Relaxed surfaces of Nb7Sn7Co6Pt2Au4Hg2 (Amm2)

Miller indices refer to the conventional cell with roughly a = 4.2 Å, b = 4.2 Å, c = 56.2 Å. A slab's termination, or an adsorbate's site, needn't be the most stable one. Unless it was free, the lattice is the bulk crystal's, which may come from another functional.

A (001) slab (4 Au, 6 Co, 2 Hg, 7 Nb, 2 Pt and 7 Sn atoms), relaxed in RPBE with the first 20 atoms held:
28
Lattice="4.2646 0 0 0 4.2702 0 0 0 41.1407" pbc="T T F"
Nb 0 2.135 11.538
Sn 2.132 0 11.577
Co 0 0 13.075
Nb 2.132 0 14.571
Sn 0 2.135 14.559
Co 2.132 2.135 16.065
Sn 2.132 0 17.562
Nb 0 2.135 17.56
Co 0 0 19.057
Nb 2.132 0 20.557
Sn 0 2.135 20.555
Co 2.132 2.135 22.053
Sn 2.132 0 23.55
Nb 0 2.135 23.552
Co 0 0 25.045
Nb 2.132 0 26.544
Sn 0 2.135 26.548
Co 2.132 2.135 28.042
Sn 2.132 0 29.539
Nb 0 2.135 29.563
Hg 2.132 0 6.92
Au 0 2.135 7.551
Au 0 0 9.322
Pt 2.132 2.135 9.929
Pt 0 0 31.18
Au 2.132 2.135 31.785
Au 0 2.135 33.559
Hg 2.132 0 34.182

A (001) slab with O added as an adsorbate (8 Au, 12 Co, 4 Hg, 14 Nb, 1 O, 4 Pt and 14 Sn atoms), relaxed in RPBE with the first 48 atoms held:
57
Lattice="4.2646 4.2702 0 -4.2646 4.2702 0 0 0 41.1407" pbc="T T F"
Hg -2.132 4.27 5.708
Hg 2.132 4.27 5.708
Au 0 2.135 6.331
Au 0 6.405 6.331
Au -2.132 2.135 8.106
Au 2.132 2.135 8.106
Pt 0 0 8.711
Pt 0 4.27 8.711
Nb 0 2.135 10.328
Nb 0 6.405 10.328
Sn -2.132 4.27 10.352
Sn 2.132 4.27 10.352
Co -2.132 2.135 11.849
Co 2.132 2.135 11.849
Sn 0 2.135 13.343
Nb -2.132 4.27 13.346
Nb 2.132 4.27 13.346
Sn 0 6.405 13.343
Co 0 0 14.846
Co 0 4.27 14.846
Nb 0 2.135 16.339
Sn -2.132 4.27 16.34
Sn 2.132 4.27 16.34
Nb 0 6.405 16.339
Co -2.132 2.135 17.838
Co 2.132 2.135 17.838
Sn 0 2.135 19.336
Nb -2.132 4.27 19.334
Nb 2.132 4.27 19.334
Sn 0 6.405 19.336
Co 0 0 20.834
Co 0 4.27 20.834
Nb 0 2.135 22.331
Sn -2.132 4.27 22.329
Sn 2.132 4.27 22.329
Nb 0 6.405 22.331
Co -2.132 2.135 23.826
Co 2.132 2.135 23.826
Sn 0 2.135 25.332
Nb -2.132 4.27 25.319
Nb 2.132 4.27 25.319
Sn 0 6.405 25.332
Co 0 0 26.815
Co 0 4.27 26.815
Sn -2.132 4.27 28.313
Sn 2.132 4.27 28.313
Nb 0 2.135 28.353
Nb 0 6.405 28.353
Pt -2.13 2.135 29.922
Pt 2.121 2.135 29.921
Au -0.006 0.066 30.663
Au -0.006 4.205 30.663
Au -0.716 6.405 32.308
Au 0.676 2.135 32.53
Hg -2.436 3.928 33.088
Hg 1.829 4.612 33.088
O -1.27 2.135 33.61

A (001) slab with O added as an adsorbate (8 Au, 12 Co, 4 Hg, 14 Nb, 1 O, 4 Pt and 14 Sn atoms), relaxed in RPBE with the first 48 atoms held:
57
Lattice="4.2646 4.2702 0 -4.2646 4.2702 0 0 0 41.1407" pbc="T T F"
Hg -2.132 4.27 5.708
Hg 2.132 4.27 5.708
Au 0 2.135 6.331
Au 0 6.405 6.331
Au -2.132 2.135 8.106
Au 2.132 2.135 8.106
Pt 0 0 8.711
Pt 0 4.27 8.711
Nb 0 2.135 10.328
Nb 0 6.405 10.328
Sn -2.132 4.27 10.352
Sn 2.132 4.27 10.352
Co -2.132 2.135 11.849
Co 2.132 2.135 11.849
Sn 0 2.135 13.343
Nb -2.132 4.27 13.346
Nb 2.132 4.27 13.346
Sn 0 6.405 13.343
Co 0 0 14.846
Co 0 4.27 14.846
Nb 0 2.135 16.339
Sn -2.132 4.27 16.34
Sn 2.132 4.27 16.34
Nb 0 6.405 16.339
Co -2.132 2.135 17.838
Co 2.132 2.135 17.838
Sn 0 2.135 19.336
Nb -2.132 4.27 19.334
Nb 2.132 4.27 19.334
Sn 0 6.405 19.336
Co 0 0 20.834
Co 0 4.27 20.834
Nb 0 2.135 22.331
Sn -2.132 4.27 22.329
Sn 2.132 4.27 22.329
Nb 0 6.405 22.331
Co -2.132 2.135 23.826
Co 2.132 2.135 23.826
Sn 0 2.135 25.332
Nb -2.132 4.27 25.319
Nb 2.132 4.27 25.319
Sn 0 6.405 25.332
Co 0 0 26.815
Co 0 4.27 26.815
Sn -2.132 4.27 28.313
Sn 2.132 4.27 28.313
Nb 0 2.135 28.353
Nb 0 6.405 28.353
Pt -2.132 6.402 29.931
Pt -2.132 2.149 29.958
Au 0.004 4.257 30.595
Au -0.004 8.528 30.595
Au 0.511 2.087 32.371
Au -0.511 6.358 32.371
Hg 2.132 5.205 32.615
O 2.132 3.077 33.411
Hg -2.132 3.95 33.518

A (001) slab with O2H added as an adsorbate (8 Au, 12 Co, 1 H, 4 Hg, 14 Nb, 2 O, 4 Pt and 14 Sn atoms), relaxed in RPBE with the first 48 atoms held:
59
Lattice="4.2646 4.2702 0 -4.2646 4.2702 0 0 0 41.1407" pbc="T T F"
Hg -2.132 4.27 5.67
Hg 2.132 4.27 5.67
Au 0 2.135 6.301
Au 0 6.405 6.301
Au 0 0 8.072
Au 0 4.27 8.072
Pt -2.132 2.135 8.679
Pt 2.132 2.135 8.679
Nb 0 2.135 10.288
Sn -2.132 4.27 10.327
Sn 2.132 4.27 10.327
Nb 0 6.405 10.288
Co 0 0 11.825
Co 0 4.27 11.825
Sn 0 2.135 13.309
Nb -2.132 4.27 13.321
Nb 2.132 4.27 13.321
Sn 0 6.405 13.309
Co -2.132 2.135 14.815
Co 2.132 2.135 14.815
Nb 0 2.135 16.31
Sn -2.132 4.27 16.312
Sn 2.132 4.27 16.312
Nb 0 6.405 16.31
Co 0 0 17.807
Co 0 4.27 17.807
Sn 0 2.135 19.305
Nb -2.132 4.27 19.307
Nb 2.132 4.27 19.307
Sn 0 6.405 19.305
Co -2.132 2.135 20.803
Co 2.132 2.135 20.803
Nb 0 2.135 22.302
Sn -2.132 4.27 22.3
Sn 2.132 4.27 22.3
Nb 0 6.405 22.302
Co 0 0 23.795
Co 0 4.27 23.795
Sn 0 2.135 25.298
Nb -2.132 4.27 25.294
Nb 2.132 4.27 25.294
Sn 0 6.405 25.298
Co -2.132 2.135 26.792
Co 2.132 2.135 26.792
Nb 0 2.135 28.313
Sn -2.132 4.27 28.289
Sn 2.132 4.27 28.289
Nb 0 6.405 28.313
Pt 0.001 4.316 29.918
Pt -0.001 8.509 29.901
Au -1.939 1.972 30.61
Au 1.942 1.976 30.608
Au 0.001 6.493 32.036
Au 0.005 2.909 32.358
Hg -2.34 4.182 33.19
Hg 2.337 4.08 33.345
O -0.02 1.196 34.114
O 0.194 1.596 35.52
H -0.506 2.268 35.631

A (001) slab with O2H added as an adsorbate (8 Au, 12 Co, 1 H, 4 Hg, 14 Nb, 2 O, 4 Pt and 14 Sn atoms), relaxed in RPBE with the first 48 atoms held:
59
Lattice="4.2646 4.2702 0 -4.2646 4.2702 0 0 0 41.1407" pbc="T T F"
Hg -2.132 4.27 5.67
Hg 2.132 4.27 5.67
Au 0 2.135 6.301
Au 0 6.405 6.301
Au 0 0 8.072
Au 0 4.27 8.072
Pt -2.132 2.135 8.679
Pt 2.132 2.135 8.679
Nb 0 2.135 10.288
Sn -2.132 4.27 10.327
Sn 2.132 4.27 10.327
Nb 0 6.405 10.288
Co 0 0 11.825
Co 0 4.27 11.825
Sn 0 2.135 13.309
Nb -2.132 4.27 13.321
Nb 2.132 4.27 13.321
Sn 0 6.405 13.309
Co -2.132 2.135 14.815
Co 2.132 2.135 14.815
Nb 0 2.135 16.31
Sn -2.132 4.27 16.312
Sn 2.132 4.27 16.312
Nb 0 6.405 16.31
Co 0 0 17.807
Co 0 4.27 17.807
Sn 0 2.135 19.305
Nb -2.132 4.27 19.307
Nb 2.132 4.27 19.307
Sn 0 6.405 19.305
Co -2.132 2.135 20.803
Co 2.132 2.135 20.803
Nb 0 2.135 22.302
Sn -2.132 4.27 22.3
Sn 2.132 4.27 22.3
Nb 0 6.405 22.302
Co 0 0 23.795
Co 0 4.27 23.795
Sn 0 2.135 25.298
Nb -2.132 4.27 25.294
Nb 2.132 4.27 25.294
Sn 0 6.405 25.298
Co -2.132 2.135 26.792
Co 2.132 2.135 26.792
Nb 0 2.135 28.313
Sn -2.132 4.27 28.289
Sn 2.132 4.27 28.289
Nb 0 6.405 28.313
Pt -0.002 0.002 29.923
Pt -0.001 4.275 29.905
Au -2.05 2.227 30.545
Au 2.055 2.309 30.592
Au 0.027 6.11 32.163
Au -0.019 1.607 32.323
Hg -1.963 4.101 32.986
Hg 2.133 4.34 33.316
O 1.034 2.395 34.246
O 0.109 2.649 35.372
H 0.588 2.179 36.081

A (001) slab (8 Au, 12 Co, 4 Hg, 14 Nb, 4 Pt and 14 Sn atoms), relaxed in RPBE with the first 48 atoms held:
56
Lattice="4.2646 4.2702 0 -4.2646 4.2702 0 0 0 41.1407" pbc="T T F"
Hg -2.132 4.27 5.67
Hg 2.132 4.27 5.67
Au 0 2.135 6.301
Au 0 6.405 6.301
Au 0 0 8.072
Au 0 4.27 8.072
Pt -2.132 2.135 8.679
Pt 2.132 2.135 8.679
Nb 0 2.135 10.288
Sn -2.132 4.27 10.327
Sn 2.132 4.27 10.327
Nb 0 6.405 10.288
Co 0 0 11.825
Co 0 4.27 11.825
Sn 0 2.135 13.309
Nb -2.132 4.27 13.321
Nb 2.132 4.27 13.321
Sn 0 6.405 13.309
Co -2.132 2.135 14.815
Co 2.132 2.135 14.815
Nb 0 2.135 16.31
Sn -2.132 4.27 16.312
Sn 2.132 4.27 16.312
Nb 0 6.405 16.31
Co 0 0 17.807
Co 0 4.27 17.807
Sn 0 2.135 19.305
Nb -2.132 4.27 19.307
Nb 2.132 4.27 19.307
Sn 0 6.405 19.305
Co -2.132 2.135 20.803
Co 2.132 2.135 20.803
Nb 0 2.135 22.302
Sn -2.132 4.27 22.3
Sn 2.132 4.27 22.3
Nb 0 6.405 22.302
Co 0 0 23.795
Co 0 4.27 23.795
Sn 0 2.135 25.298
Nb -2.132 4.27 25.294
Nb 2.132 4.27 25.294
Sn 0 6.405 25.298
Co -2.132 2.135 26.792
Co 2.132 2.135 26.792
Nb 0 2.135 28.313
Sn -2.132 4.27 28.289
Sn 2.132 4.27 28.289
Nb 0 6.405 28.313
Pt 0 4.266 29.924
Pt 0 8.527 29.919
Au -2.156 6.343 30.551
Au 2.155 6.343 30.551
Au 0 2.54 32.325
Au 0 6.758 32.27
Hg -2.156 4.539 33.014
Hg 2.154 4.538 33.016
